Relaxed structures from a DFT study of the aqueous cleavage of the Ge-Ge bond of Ge(GeH3)(OH)2-GeH3 (a cluster model of germanium) by H3PO4; 3 further explicit waters

They can include metastable forms and fragments. Learned potentials proposed many of the starting structures.

The reactants' complex (3 Ge, 17 H, 9 O and 1 P atoms, singlet), relaxed in B3LYP-D4 in a continuum of water:
30
pbc="F F F"
O 1.083 0.133 1.302
Ge 0.608 -1.562 0.672
O -0.469 -1.089 -0.727
Ge -0.902 -2.482 2.356
Ge 2.638 -2.638 -0.169
O -1.929 0.926 -0.281
P -1.204 2.316 -0.271
O 0.346 2.042 -0.308
O -1.563 2.968 1.118
O -1.591 3.217 -1.386
O -0.746 1.337 3
O -0.634 2.027 -3.719
O 0.746 -0.236 -2.954
H 2.012 0.191 1.578
H 0.036 -0.815 -1.546
H -1.437 -3.842 1.879
H -0.119 -2.655 3.669
H -2.064 -1.495 2.562
H 3.257 -1.729 -1.246
H 2.262 -4.002 -0.77
H 3.619 -2.824 1
H -1.35 0.088 -0.47
H 0.683 1.32 0.318
H -1.308 2.377 1.904
H -0.058 0.849 2.486
H -1.421 0.669 3.201
H -1.395 1.782 -4.267
H -1.021 2.49 -2.939
H 1.655 0.046 -2.771
H 0.267 0.59 -3.221

The products' complex (3 Ge, 17 H, 9 O and 1 P atoms, singlet), relaxed in B3LYP-D4 in a continuum of water:
30
pbc="F F F"
O 2.583 0.609 -0.797
Ge 0.84 1.048 -0.688
O 0.165 0.332 -2.2
Ge 0.428 3.392 -0.164
Ge -3.178 1.188 0.28
O 0.161 -0.015 0.649
P 0.497 -1.407 1.29
O 1.518 -1.174 2.455
O 1.293 -2.24 0.218
O -0.736 -2.07 1.791
O -0.1 -2.427 -1.935
O -2.355 -2.732 -0.372
O 3.558 0.257 1.764
H 0.78 -2.379 -0.663
H -0.717 0.687 -2.404
H 0.311 3.476 1.361
H -0.872 3.772 -0.876
H 1.636 4.167 -0.702
H -2.487 1.015 -1.082
H -2.256 1.967 1.231
H -4.491 1.968 0.085
H -3.491 -0.194 0.878
H 2.35 -0.633 2.213
H 2.722 -0.258 -1.217
H -0.059 -1.469 -2.159
H -0.984 -2.547 -1.506
H -1.858 -2.517 0.453
H -2.983 -2 -0.472
H 3.337 0.426 0.817
H 4.389 -0.243 1.752

An intermediate (3 Ge, 17 H, 9 O and 1 P atoms, singlet), relaxed in B3LYP-D4 in a continuum of water:
30
pbc="F F F"
O 2.141 0.239 -0.128
Ge 0.724 -0.914 -0.467
O 0.523 -1.023 1.625
Ge 0.944 -3.367 -0.392
Ge 0.635 -0.253 -2.868
O -2.292 2.037 0.143
P -1.74 0.782 0.749
O -2.941 -0.022 1.384
O -0.698 1.099 1.879
O -1.044 -0.154 -0.268
O -0.731 3.41 -1.232
O -1.806 -2.21 2.313
O 1.61 2.837 -0.559
H 2.426 0.2 0.799
H 1.34 -1.302 2.065
H 1.42 -3.898 -1.761
H -0.433 -3.981 -0.073
H 1.947 -3.794 0.698
H 1.921 -0.652 -3.637
H -0.54 -0.962 -3.59
H 0.436 1.266 -3.089
H -1.864 -2.303 3.276
H -2.627 -0.896 1.791
H -0.057 0.261 1.961
H 1.785 1.865 -0.407
H -0.876 4.353 -1.042
H -0.875 -1.901 2.131
H -1.41 2.846 -0.647
H 0.254 3.162 -0.935
H 1.826 3.273 0.281

An intermediate (3 Ge, 17 H, 9 O and 1 P atoms, singlet), relaxed in B3LYP-D4 in a continuum of water:
30
pbc="F F F"
O 1.342 -1.358 2.006
Ge 1.565 0.019 0.864
O 3.272 -0.057 0.275
Ge 0.898 2.26 1.556
Ge -3.027 1.708 -0.004
O 1.013 -0.485 -2.973
P -0.046 -0.35 -1.836
O -1.227 -1.229 -2.104
O -0.392 1.177 -1.761
O 0.62 -0.769 -0.486
O 3.295 0.542 -2.423
O -2.536 -1.877 -0.031
O -0.969 -2.797 1.719
H 1.551 -1.127 2.926
H 3.635 -0.959 0.301
H 1.93 2.671 2.613
H 0.949 3.15 0.313
H -0.509 2.119 2.138
H -3.426 0.395 0.845
H -3.236 2.702 1.22
H -4.481 1.895 -0.627
H 1.926 -0.049 -2.785
H -2.894 -1.02 0.319
H -1.231 1.411 -1.185
H 3.307 1.505 -2.544
H 3.373 0.399 -1.448
H -0.701 -3.704 1.504
H -2.01 -1.639 -0.894
H -0.126 -2.285 1.821
H -1.864 -2.25 0.681

A reactant or product on its own (2 Ge, 7 H, 6 O and 1 P atoms, singlet), relaxed in B3LYP-D4 in a continuum of water:
16
pbc="F F F"
O 0.881 3.336 -0.871
P 0.224 2.016 -0.853
O 0.622 1.081 -2.083
O -1.353 2.166 -0.881
O 0.579 1.115 0.364
Ge -0.219 -0.448 0.99
O -0.431 -0.064 2.721
O -1.894 -0.16 0.371
Ge 1.028 -2.415 0.26
H 0.523 1.495 -2.958
H -1.807 1.349 -0.536
H 0.333 -0.333 3.257
H -2.224 -0.887 -0.182
H 2.438 -2.245 0.834
H 1.002 -2.375 -1.27
H 0.299 -3.632 0.837
